Relaxed structures from a DFT study of interstitial H in amorphous In-Ga-Zn oxide (In:Ga:Zn = 2:2:1)

They can include metastable forms and reference structures, such as a clean host or a free molecule. Learned potentials proposed many of the starting structures, and made any amorphous part.

A periodic cell (Ga28HIn28O98Zn14, charge +1), relaxed in HSE06:
169
Lattice="13.0333 0 0 0 13.0333 0 0 0 13.0333" pbc="T T T"
O 0.572 0.291 0.11
O 11.447 2.488 0.109
O 1.78 6.319 0.225
In 7.13 2.648 0.32
O 8.114 11.309 0.3
Ga 4.564 0.149 0.429
O 10.455 5.453 0.434
O 5.429 9.749 0.522
In 11.733 12.284 0.453
Zn 3.448 10.32 0.682
O 6.391 0.8 0.83
O 1.948 3.432 0.776
Zn 12.861 9.327 1.17
In 8.513 5.802 1.38
O 3.319 1.135 1.516
Ga 6.784 10.788 1.458
Ga 3.044 6.257 1.571
O 11.916 7.642 1.636
O 4.123 4.767 1.75
In 5.684 8.022 1.775
O 12.87 11.116 1.82
O 10.584 0.351 1.903
Ga 11.344 2.094 1.922
O 7.499 3.908 1.916
O 3.656 7.91 1.893
In 1.495 0.151 2.006
Ga 3.306 3.001 2
O 5.351 11.91 1.98
O 7.411 9.196 2.26
O 2.653 11.23 2.255
O 6.592 6.282 2.375
O 0.007 1.784 2.561
Ga 5.778 4.594 2.651
O 5.213 2.592 2.78
O 10.285 3.265 2.841
In 6.236 0.613 2.95
O 12.641 5.012 2.85
Ga 0.186 6.868 2.942
O 1.028 8.829 2.858
O 9.648 6.268 3.013
O 1.956 6.261 3.086
O 8.051 11.616 3.136
Ga 9.38 12.884 3.247
Ga 10.902 4.947 3.326
Ga 1.108 10.668 3.271
O 8.144 1.203 3.42
Zn 10.652 7.89 3.356
Zn 8.453 3.055 3.465
O 2.606 3.27 3.741
Zn 2.827 8.37 3.681
O 4.851 9.293 3.728
Ga 8.26 9.884 3.771
In 4.133 11.237 3.787
Zn 0.48 3.458 3.914
O 10.071 9.616 3.853
O 0.863 12.454 3.876
Zn 12.448 0.557 4.293
O 12.232 7.394 4.439
O 5.169 4.687 4.456
Zn 4.354 2.71 4.575
O 5.234 12.799 4.556
In 2.853 5.26 4.686
O 10.578 12.681 4.722
O 2.339 10.355 4.798
O 7.962 3.928 5.122
Zn 11.075 10.648 5.113
O 12.516 2.233 5.152
O 10.842 4.948 5.196
In 5.637 8.158 5.202
O 3.444 7.247 5.253
O 7.399 9.424 5.322
O 0.791 4.867 5.498
Ga 6.49 4.854 5.76
O 6.706 6.643 6.017
Ga 9.456 4.279 6.12
In 12.312 6.217 6.092
O 5.016 2.137 6.209
O 12.675 10.225 6.224
In 5.812 0.275 6.512
Ga 1.49 10.574 6.451
O 3.135 4.512 6.577
O 7.837 0.731 6.714
In 9.726 12.92 6.737
Ga 12.029 2.496 6.835
O 9.864 10.867 6.811
O 4.282 12.023 7.102
O 10.274 2.993 7.215
O 10.101 8.271 7.23
O 5.099 8.443 7.183
In 8.29 9.379 7.189
Ga 1.416 4.626 7.303
In 2.945 7.578 7.283
O 1.414 12.157 7.409
O 11.653 0.713 7.535
O 5.96 4.614 7.546
O 8.81 5.245 7.52
O 1.091 6.517 7.624
O 2.555 9.574 7.618
In 4.079 3.141 7.747
O 0.125 3.379 7.948
In 11.451 9.75 7.873
O 11.491 5.998 8.002
In 4.71 10.241 8.043
In 6.116 6.778 8.136
Ga 2.943 12.922 8.061
O 2.687 1.667 8.206
Ga 9.66 6.761 8.195
H 11.114 0.925 8.325
O 6.887 10.503 8.286
Ga 7.793 1.189 8.571
O 6.053 0.635 8.738
O 7.934 7.718 8.653
Zn 0.015 12.525 8.681
O 4.079 6.658 8.815
O 9.396 0.377 8.862
In 9.758 3.998 9.043
O 2.263 4.287 9.03
O 7.94 2.927 9.21
Ga 6.528 4.058 9.238
O 11.722 11.275 9.295
O 12.24 8.651 9.426
In 12.807 6.709 9.502
In 1.215 2.543 9.623
O 4.986 3.188 9.585
O 3.528 12.396 9.779
Ga 3.002 5.71 9.909
O 9.708 5.949 9.925
O 4.643 9.777 10.036
O 0.412 0.728 10.05
Ga 7.304 10.447 10.073
Zn 10.173 12.158 10.11
O 6.509 5.678 10.167
O 9.123 10.557 10.349
Ga 5.24 12.97 10.255
O 1.688 6.91 10.445
Zn 2.939 10.368 10.614
O 10.635 3.092 10.656
O 1.221 11.059 10.738
In 8.347 7.098 10.934
In 12.507 10.027 10.94
O 6.601 11.93 10.942
O 7.212 8.901 11.201
O 2.333 1.951 11.406
In 4.165 2.846 11.411
In 1.885 12.921 11.393
O 0.438 3.807 11.546
O 3.391 4.844 11.495
O 12.141 6.295 11.498
In 5.165 8.738 11.729
O 10.722 0.001 11.764
O 5.033 0.996 11.754
Ga 10.26 1.725 11.846
In 11.492 4.402 12.027
Ga 5.995 5.538 12.031
Ga 1.706 7.773 12.085
O 8.467 1.622 12.227
O 3.037 9.039 12.19
In 9.26 9.95 12.337
O 5.74 3.778 12.428
O 9.733 7.978 12.385
O 0.154 8.644 12.413
Zn 7.58 12.899 12.369
Ga 1.807 4.659 12.45
O 7.744 5.859 12.525
O 11.259 10.483 12.576
O 3.416 11.991 12.632
O 5.137 6.957 12.724
Zn 0.686 2.224 12.843
Ga 11.276 7.098 12.963

A periodic cell (Ga28HIn28O98Zn14, charge -1), relaxed in r2SCAN:
169
Lattice="13.0333 0 0 0 13.0333 0 0 0 13.0333" pbc="T T T"
O 0.572 0.272 0.09
O 11.261 2.486 0.123
O 1.789 6.384 0.292
O 8.131 11.378 0.318
In 7.133 2.72 0.403
In 11.711 12.304 0.425
Ga 4.54 0.141 0.492
O 2.497 3.345 0.503
O 10.484 5.5 0.516
O 5.401 9.816 0.552
Zn 3.379 10.307 0.643
O 6.388 0.845 0.858
Zn 12.767 9.369 1.132
In 8.535 5.922 1.416
Ga 6.785 10.861 1.453
Ga 3.094 6.41 1.609
O 3.376 1.108 1.679
O 11.896 7.684 1.679
O 12.821 11.121 1.818
Ga 11.413 2.107 1.934
O 4.167 4.944 1.912
O 3.559 8.14 1.855
In 5.635 8.137 1.888
In 1.467 0.222 2.042
O 10.655 0.372 1.952
Ga 3.476 3.031 2.042
O 7.517 4.03 1.977
O 5.336 11.943 2.007
O 0.228 2.095 2.143
O 7.422 9.253 2.229
O 2.599 11.259 2.264
O 6.621 6.431 2.523
O 5.261 2.694 2.819
Ga 5.832 4.728 2.759
O 12.703 5.097 2.828
O 10.351 3.285 2.861
O 0.981 8.863 2.891
In 6.224 0.659 2.978
Ga 0.208 6.968 2.978
O 9.658 6.284 3.091
O 2.006 6.38 3.142
O 7.992 11.677 3.151
Ga 9.365 12.93 3.234
O 8.154 1.28 3.331
Ga 10.961 4.978 3.309
Ga 1.044 10.711 3.256
Zn 10.646 7.918 3.399
Zn 8.509 3.118 3.453
O 2.642 3.322 3.719
Zn 0.537 3.483 3.822
Zn 2.786 8.438 3.76
O 4.869 9.301 3.77
O 10.006 9.637 3.808
Ga 8.2 9.926 3.777
In 4.107 11.266 3.783
O 0.758 12.5 3.889
O 12.222 7.429 4.487
O 5.199 4.738 4.556
O 5.197 12.847 4.564
Zn 4.34 2.787 4.655
In 2.885 5.316 4.731
O 10.442 12.674 4.738
Zn 12.399 0.317 4.847
O 2.33 10.372 4.788
O 12.514 2.251 4.94
O 7.975 3.907 5.133
Zn 10.875 10.718 5.097
O 10.894 4.926 5.191
In 5.635 8.101 5.245
O 3.45 7.303 5.347
O 7.375 9.409 5.328
O 0.823 4.886 5.471
Ga 6.529 4.806 5.875
Ga 9.504 4.229 6.094
In 12.337 6.211 6.122
O 6.737 6.609 6.104
O 12.468 10.398 6.136
O 5.128 2.178 6.218
Ga 1.309 10.392 6.374
In 5.809 0.257 6.533
O 3.135 4.315 6.539
H 1.329 8.786 6.625
Ga 12.036 2.39 6.691
O 7.821 0.724 6.785
O 11.857 0.511 6.946
O 9.772 10.899 6.857
In 9.787 13.015 6.877
O 4.297 11.952 7.052
O 10.282 2.881 7.151
O 10.049 8.224 7.215
O 5.129 8.458 7.222
In 8.256 9.389 7.227
Ga 1.432 4.542 7.274
In 2.867 7.75 7.405
O 1.401 11.903 7.417
O 8.814 5.172 7.498
O 5.948 4.574 7.648
O 1.088 6.411 7.689
In 4.116 3.036 7.819
O 0.137 3.254 7.838
In 11.373 9.754 7.835
O 11.439 5.939 8.005
Ga 2.91 12.73 8.044
O 2.706 1.504 8.091
In 4.865 10.269 8.141
Ga 9.603 6.717 8.202
In 6.069 6.758 8.195
O 6.966 10.621 8.294
O 2.869 9.586 8.43
Zn 12.841 12.581 8.391
Ga 7.721 1.154 8.648
O 7.901 7.698 8.711
O 5.94 0.688 8.766
O 4.023 6.617 8.788
O 9.373 0.448 8.953
In 9.76 3.91 9.013
O 2.233 4.173 9.03
O 7.896 2.914 9.273
O 11.661 11.276 9.267
Ga 6.465 4.027 9.376
O 12.229 8.636 9.37
In 1.227 2.34 9.471
In 12.756 6.663 9.497
O 4.903 3.179 9.723
O 3.519 12.269 9.784
O 0.417 0.528 9.887
Ga 2.943 5.655 9.858
O 9.645 5.883 9.924
Zn 10.089 12.127 10.1
O 5.156 9.935 10.19
Ga 7.149 10.441 10.165
O 6.434 5.683 10.258
Zn 2.85 10.124 10.286
O 9.031 10.535 10.349
Ga 5.178 12.986 10.317
O 1.632 6.848 10.458
O 10.692 3.074 10.628
In 12.436 10.026 10.905
O 6.676 12.095 10.938
In 8.346 7.054 10.992
O 1.228 10.891 10.957
O 2.232 1.859 11.286
O 7.304 8.866 11.407
In 1.858 12.802 11.368
O 3.413 4.941 11.478
O 12.076 6.244 11.462
In 4.008 2.861 11.594
O 4.926 1.006 11.816
Ga 10.203 1.723 11.806
In 5.192 8.714 11.816
O 10.624 13.01 11.769
O 0.435 3.823 11.864
O 3.045 9.016 12.034
In 11.457 4.367 12.108
Ga 5.91 5.538 12.121
Ga 1.673 7.785 12.059
O 8.407 1.715 12.202
In 9.191 9.919 12.341
O 9.751 7.946 12.438
O 0.051 8.545 12.413
Zn 7.605 12.975 12.393
Ga 1.861 4.749 12.496
O 5.653 3.787 12.553
O 7.697 5.815 12.587
O 11.225 10.459 12.592
O 3.387 12.002 12.7
O 5.088 6.958 12.88
Zn 0.804 2.234 12.989
Ga 11.342 7.126 12.961

A periodic cell (Ga28HIn28O98Zn14, charge -1), relaxed in HSE06:
169
Lattice="13.0333 0 0 0 13.0333 0 0 0 13.0333" pbc="T T T"
O 0.577 0.278 0.092
O 11.219 2.517 0.143
O 1.809 6.375 0.295
O 8.118 11.348 0.319
In 7.095 2.704 0.383
In 11.723 12.308 0.422
Ga 4.53 0.17 0.49
O 2.504 3.339 0.507
O 10.469 5.519 0.481
O 5.398 9.797 0.569
Zn 3.397 10.345 0.618
O 6.36 0.845 0.865
Zn 12.794 9.349 1.138
In 8.536 5.872 1.405
Ga 6.785 10.841 1.47
Ga 3.08 6.372 1.638
O 3.359 1.105 1.69
O 11.899 7.672 1.667
O 12.833 11.114 1.796
Ga 11.399 2.105 1.935
O 4.169 4.918 1.904
O 3.599 8.069 1.905
In 5.646 8.105 1.878
In 1.46 0.221 2.039
O 10.658 0.362 1.952
O 7.507 3.992 1.957
O 5.345 11.936 2.011
O 0.211 2.082 2.144
Ga 3.466 3.025 2.053
O 7.395 9.239 2.262
O 2.61 11.262 2.255
O 6.633 6.395 2.472
Ga 5.83 4.713 2.747
O 5.251 2.672 2.824
O 12.688 5.088 2.842
O 10.347 3.272 2.885
O 0.987 8.858 2.882
In 6.213 0.647 2.981
Ga 0.198 6.955 2.978
O 9.657 6.26 3.068
O 8.011 11.652 3.144
O 1.987 6.358 3.156
Ga 1.056 10.711 3.235
Ga 9.365 12.916 3.233
O 8.14 1.251 3.333
Ga 10.953 4.964 3.331
Zn 10.641 7.896 3.389
Zn 8.495 3.092 3.453
O 2.637 3.338 3.724
Zn 0.535 3.479 3.831
Zn 2.789 8.432 3.767
O 4.857 9.304 3.792
O 9.991 9.603 3.833
Ga 8.193 9.912 3.794
In 4.112 11.258 3.77
O 0.743 12.497 3.864
O 5.211 4.731 4.543
O 12.221 7.418 4.485
O 5.206 12.819 4.564
Zn 4.343 2.8 4.655
O 10.44 12.658 4.736
Zn 12.392 0.326 4.839
In 2.868 5.323 4.755
O 2.316 10.385 4.772
O 12.513 2.254 4.957
O 7.988 3.917 5.133
Zn 10.862 10.699 5.11
O 10.889 4.94 5.204
In 5.621 8.134 5.27
O 3.438 7.298 5.366
O 7.371 9.416 5.351
O 0.821 4.899 5.493
Ga 6.539 4.824 5.856
Ga 9.509 4.236 6.106
In 12.34 6.214 6.12
O 6.711 6.624 6.09
O 5.114 2.154 6.213
O 12.46 10.384 6.154
Ga 1.299 10.398 6.355
In 5.807 0.248 6.53
O 3.126 4.3 6.536
H 1.348 8.797 6.63
Ga 12.032 2.387 6.706
O 7.818 0.701 6.775
O 11.837 0.514 6.947
O 9.768 10.896 6.869
In 9.78 12.994 6.874
O 4.319 11.942 7.077
O 10.296 2.915 7.176
O 5.122 8.457 7.238
In 8.25 9.394 7.242
Ga 1.43 4.548 7.286
O 10.037 8.255 7.252
In 2.869 7.755 7.422
O 1.414 11.9 7.404
O 8.823 5.184 7.499
O 5.957 4.58 7.625
O 1.106 6.417 7.704
In 4.118 3.029 7.796
O 0.15 3.241 7.836
In 11.371 9.764 7.852
O 11.457 5.996 7.996
Ga 2.92 12.722 8.042
O 2.721 1.496 8.069
Ga 9.604 6.727 8.199
In 6.067 6.754 8.185
In 4.863 10.258 8.164
O 6.957 10.597 8.314
Zn 12.848 12.577 8.377
O 2.882 9.574 8.455
Ga 7.725 1.154 8.628
O 7.887 7.691 8.699
O 5.954 0.681 8.765
O 4.025 6.603 8.779
O 9.368 0.442 8.931
In 9.734 3.921 9.027
O 2.227 4.173 9.03
O 7.886 2.915 9.252
O 11.671 11.28 9.272
In 1.259 2.323 9.437
Ga 6.457 4.028 9.35
O 12.248 8.66 9.376
In 12.765 6.694 9.497
O 4.897 3.181 9.69
Ga 2.932 5.658 9.85
O 3.52 12.297 9.786
O 0.447 0.528 9.863
O 9.64 5.896 9.911
Zn 10.114 12.156 10.107
O 6.443 5.672 10.237
O 5.136 9.95 10.213
Ga 7.147 10.458 10.178
Zn 2.865 10.136 10.306
Ga 5.177 13.006 10.318
O 9.021 10.584 10.362
O 1.636 6.854 10.466
O 10.645 3.1 10.653
In 12.466 10.037 10.906
In 8.364 7.075 10.984
O 1.244 10.91 10.975
O 6.653 12.099 10.952
O 2.232 1.88 11.268
O 12.074 6.246 11.445
O 7.309 8.875 11.384
In 1.858 12.825 11.361
O 3.391 4.929 11.463
In 4.009 2.878 11.56
O 10.64 0.01 11.78
O 4.921 1.036 11.811
Ga 10.182 1.742 11.833
In 5.206 8.725 11.822
O 0.416 3.831 11.919
In 11.454 4.378 12.107
Ga 5.947 5.548 12.097
Ga 1.688 7.78 12.07
O 3.053 9.014 12.059
O 8.39 1.7 12.222
In 9.213 9.942 12.32
O 9.779 7.982 12.386
O 0.069 8.549 12.409
Zn 7.594 12.957 12.409
O 5.665 3.799 12.511
Ga 1.864 4.74 12.504
O 7.72 5.84 12.57
O 11.237 10.49 12.559
O 3.392 12.037 12.69
O 5.121 6.964 12.844
Ga 11.339 7.134 12.941
Zn 0.806 2.244 13.014

A periodic cell (Ga28HIn28O98Zn14, charge -1), relaxed in r2SCAN:
169
Lattice="13.0333 0 0 0 13.0333 0 0 0 13.0333" pbc="T T T"
O 0.536 0.304 0.081
Zn 0.697 2.301 0.13
O 11.141 2.554 0.138
O 1.794 6.376 0.291
O 8.127 11.374 0.299
Ga 4.528 0.037 0.445
In 7.127 2.642 0.396
O 10.427 5.596 0.42
O 2.496 3.309 0.495
In 11.684 12.328 0.48
O 5.443 9.743 0.554
O 6.391 0.766 0.82
Zn 3.384 10.17 0.848
Zn 12.866 9.412 1.205
In 8.529 5.895 1.428
Ga 6.808 10.813 1.448
O 3.361 1.026 1.585
Ga 3.163 6.405 1.553
O 11.891 7.72 1.621
O 10.596 0.409 1.925
Ga 11.347 2.146 1.941
O 7.509 3.993 1.936
O 4.171 4.893 1.906
O 3.63 8.118 1.941
In 5.711 8.123 1.945
O 12.852 11.2 1.899
In 1.488 0.053 1.989
Ga 3.478 2.944 2.014
O 5.324 11.885 1.965
O 0.162 2.107 2.115
O 7.527 9.225 2.207
O 2.577 11.165 2.326
O 6.638 6.382 2.543
Ga 5.832 4.683 2.733
O 5.263 2.611 2.764
O 12.682 5.084 2.772
O 0.986 8.845 2.848
In 6.243 0.574 2.944
O 10.311 3.328 2.881
Ga 0.225 6.944 2.913
O 2.014 6.328 3.065
O 9.668 6.297 3.081
O 7.976 11.671 3.15
Ga 9.36 12.926 3.237
O 8.14 1.27 3.325
Ga 10.966 5.002 3.344
Zn 10.665 7.947 3.318
Zn 8.479 3.109 3.456
Ga 0.925 10.684 3.532
O 2.656 3.239 3.699
Zn 2.755 8.399 3.733
O 5.091 9.346 3.735
Zn 0.517 3.454 3.77
O 10.038 9.654 3.783
Ga 8.23 9.919 3.796
In 4.12 11.22 3.786
O 0.964 12.608 3.923
O 12.221 7.398 4.418
O 5.21 4.643 4.531
Zn 4.383 2.678 4.593
In 2.905 5.234 4.625
O 5.217 12.804 4.556
O 10.493 12.685 4.69
Zn 12.51 0.306 4.832
O 2.501 10.238 4.826
O 12.479 2.25 4.897
Zn 11.008 10.731 5.016
O 7.976 3.921 5.13
O 10.909 4.94 5.217
O 3.516 7.234 5.21
O 12.934 10.496 5.244
In 5.696 8.156 5.265
O 0.834 4.873 5.406
O 7.474 9.398 5.389
Ga 6.515 4.8 5.857
Ga 9.504 4.237 6.09
In 12.358 6.246 6.091
O 6.702 6.598 6.117
O 5.082 2.114 6.209
Ga 1.467 10.508 6.379
In 5.803 0.202 6.527
Ga 12.013 2.384 6.647
O 3.159 4.456 6.567
O 7.82 0.686 6.74
O 9.901 10.902 6.788
In 9.81 13.015 6.797
O 11.87 0.505 6.923
O 10.255 2.858 7.127
O 4.233 11.959 7.089
Ga 1.412 4.554 7.211
In 2.955 7.522 7.228
O 5.05 8.432 7.231
In 8.34 9.466 7.308
O 1.359 12.064 7.37
O 8.847 5.188 7.501
O 10.109 8.304 7.471
O 5.961 4.541 7.639
O 1.088 6.463 7.573
In 11.639 9.752 7.634
O 2.394 9.473 7.673
In 4.125 3.083 7.764
O 0.098 3.292 7.773
O 11.488 5.984 8.021
Ga 2.869 12.853 8.031
O 2.659 1.619 8.062
In 4.607 10.21 8.139
In 6.095 6.746 8.205
Ga 9.637 6.702 8.258
O 6.809 10.502 8.324
Zn 12.787 12.572 8.411
Ga 7.759 1.157 8.586
O 5.983 0.682 8.744
O 7.909 7.664 8.742
O 4.049 6.59 8.788
O 9.395 0.425 8.894
In 9.75 3.88 9.003
O 2.086 4.288 9.034
H 0.743 8.95 8.992
O 7.887 2.898 9.253
O 12.879 8.707 9.315
O 11.67 11.16 9.295
In 1.16 2.418 9.436
Ga 6.445 3.997 9.386
In 12.863 6.568 9.477
O 4.856 3.176 9.7
O 3.489 12.389 9.76
O 0.291 0.626 9.86
Ga 2.982 5.645 9.882
O 9.647 5.828 9.959
Ga 7.152 10.444 10.139
Zn 10.14 12.144 10.064
O 4.716 9.809 10.16
Ga 5.166 0.011 10.267
O 6.425 5.649 10.268
O 8.998 10.605 10.344
O 1.701 6.874 10.458
O 10.7 3.058 10.611
O 1.273 11.006 10.849
In 8.316 7.075 10.944
In 12.502 10.115 10.98
Zn 3.126 10.587 10.968
O 6.511 11.982 10.97
O 2.209 1.929 11.205
O 7.174 8.891 11.283
In 1.71 12.956 11.337
O 12.117 6.287 11.422
O 3.396 4.902 11.492
In 4 2.847 11.603
O 4.889 0.98 11.812
Ga 10.186 1.715 11.798
In 5.136 8.638 11.828
O 10.656 13.012 11.755
O 0.378 3.829 11.95
O 8.368 1.662 12.122
In 11.402 4.413 12.069
Ga 5.904 5.523 12.137
Ga 1.656 7.779 12.071
O 9.811 8.03 12.209
O 3.012 8.993 12.264
In 9.223 9.974 12.319
Zn 7.556 12.928 12.337
O 0.058 8.605 12.416
O 5.699 3.753 12.506
Ga 1.844 4.729 12.517
O 7.638 5.989 12.619
O 11.244 10.491 12.634
O 3.362 11.867 12.639
O 4.971 6.879 12.901
Ga 11.34 7.199 12.9

A periodic cell (Ga28HIn28O98Zn14, charge -1), relaxed in HSE06:
169
Lattice="13.0333 0 0 0 13.0333 0 0 0 13.0333" pbc="T T T"
O 0.546 0.351 0.081
Zn 0.685 2.344 0.212
O 11.048 2.599 0.163
O 1.817 6.356 0.279
O 8.112 11.349 0.306
Ga 4.534 0.047 0.438
In 7.096 2.624 0.388
O 10.419 5.618 0.408
O 2.515 3.295 0.487
In 11.702 12.361 0.477
O 5.447 9.722 0.56
O 6.367 0.76 0.825
Zn 3.415 10.166 0.842
Zn 12.891 9.412 1.209
In 8.527 5.865 1.407
Ga 6.802 10.803 1.467
O 3.367 1.02 1.578
Ga 3.136 6.383 1.577
O 11.881 7.736 1.621
O 12.922 11.23 1.836
O 10.594 0.411 1.926
Ga 11.3 2.167 1.948
O 7.493 3.973 1.918
O 4.168 4.886 1.894
O 3.649 8.075 1.949
In 5.706 8.111 1.947
In 1.542 13.019 1.924
Ga 3.475 2.938 2.017
O 5.33 11.872 1.98
O 0.1 2.167 2.125
O 7.484 9.228 2.255
O 2.618 11.133 2.337
O 6.639 6.367 2.482
Ga 5.826 4.685 2.713
O 5.249 2.593 2.768
O 12.657 5.116 2.799
O 0.99 8.848 2.841
In 6.222 0.561 2.949
O 10.289 3.338 2.922
Ga 0.209 6.967 2.93
O 1.994 6.331 3.076
O 9.649 6.296 3.057
O 7.988 11.666 3.155
Ga 9.354 12.932 3.241
O 8.115 1.261 3.301
Zn 10.653 7.94 3.318
Ga 10.946 5.016 3.363
Zn 8.451 3.1 3.466
Ga 0.949 10.714 3.519
O 2.652 3.265 3.689
Zn 2.763 8.412 3.743
Zn 0.493 3.45 3.766
O 5.044 9.316 3.765
O 10.012 9.637 3.796
Ga 8.219 9.927 3.82
In 4.112 11.203 3.825
O 1.02 12.665 3.854
O 12.215 7.418 4.436
O 5.23 4.649 4.511
Zn 4.373 2.714 4.599
In 2.874 5.245 4.632
O 5.234 12.766 4.565
O 10.486 12.698 4.685
Zn 12.548 0.298 4.806
O 2.473 10.236 4.845
O 12.489 2.243 4.924
Zn 10.996 10.725 5.015
O 7.992 3.93 5.146
O 12.922 10.617 5.115
O 10.895 4.988 5.23
O 3.491 7.219 5.236
In 5.694 8.174 5.294
O 0.824 4.897 5.42
O 7.461 9.412 5.414
Ga 6.522 4.812 5.841
Ga 9.517 4.253 6.106
In 12.367 6.263 6.099
O 6.69 6.606 6.109
O 5.089 2.102 6.197
Ga 1.361 10.458 6.393
In 5.809 0.204 6.526
O 3.148 4.391 6.519
O 7.829 0.658 6.728
Ga 12.013 2.364 6.666
O 9.901 10.892 6.773
In 9.817 12.978 6.789
O 11.855 0.499 6.935
O 4.277 11.941 7.112
O 10.282 2.904 7.155
Ga 1.42 4.548 7.203
In 2.947 7.534 7.24
O 5.052 8.423 7.245
In 8.355 9.486 7.317
O 1.364 12.045 7.355
O 8.859 5.204 7.511
O 5.961 4.547 7.615
O 1.111 6.444 7.597
O 10.09 8.345 7.553
In 11.719 9.711 7.618
In 4.125 3.067 7.743
O 2.422 9.477 7.666
O 0.119 3.279 7.768
O 2.691 1.579 8.018
O 11.504 6.039 8.018
Ga 2.877 12.811 8.011
In 6.092 6.737 8.2
In 4.609 10.191 8.151
Ga 9.631 6.721 8.267
O 6.819 10.471 8.347
Zn 12.791 12.536 8.404
Ga 7.777 1.147 8.565
O 6.013 0.653 8.743
O 4.045 6.575 8.771
O 7.885 7.648 8.752
O 9.399 0.402 8.872
In 9.735 3.9 9.016
O 2.143 4.247 8.995
H 0.746 8.949 9.041
O 7.892 2.892 9.216
Ga 6.449 3.985 9.348
O 11.679 11.141 9.321
In 1.211 2.379 9.368
O 12.916 8.696 9.419
In 12.858 6.585 9.49
O 4.877 3.143 9.661
O 0.31 0.626 9.829
O 3.485 12.392 9.757
Ga 2.979 5.627 9.861
O 9.647 5.848 9.956
Zn 10.176 12.161 10.072
O 6.431 5.62 10.241
O 4.67 9.795 10.161
Ga 7.168 10.447 10.153
Ga 5.164 0.005 10.254
O 8.992 10.654 10.392
O 1.691 6.819 10.48
O 10.652 3.09 10.638
In 8.325 7.096 10.94
O 1.263 11.047 10.926
In 12.515 10.129 10.999
Zn 3.114 10.61 10.993
O 6.48 11.961 10.98
O 2.232 1.946 11.149
O 7.165 8.888 11.267
In 1.695 13 11.327
O 12.099 6.286 11.418
O 3.392 4.87 11.461
In 4.02 2.842 11.561
O 10.675 0.021 11.768
O 4.891 0.98 11.797
Ga 10.149 1.738 11.817
In 5.135 8.648 11.819
O 0.36 3.838 12.016
O 8.336 1.644 12.129
In 11.398 4.421 12.085
Ga 5.933 5.518 12.103
Ga 1.658 7.765 12.073
O 9.815 8.06 12.202
O 3.007 8.986 12.267
In 9.253 9.999 12.329
Zn 7.532 12.905 12.342
O 0.065 8.6 12.421
O 5.708 3.751 12.48
Ga 1.863 4.71 12.504
O 7.663 5.981 12.591
O 11.257 10.528 12.636
O 3.359 11.882 12.66
O 5 6.879 12.831
Ga 11.336 7.211 12.898
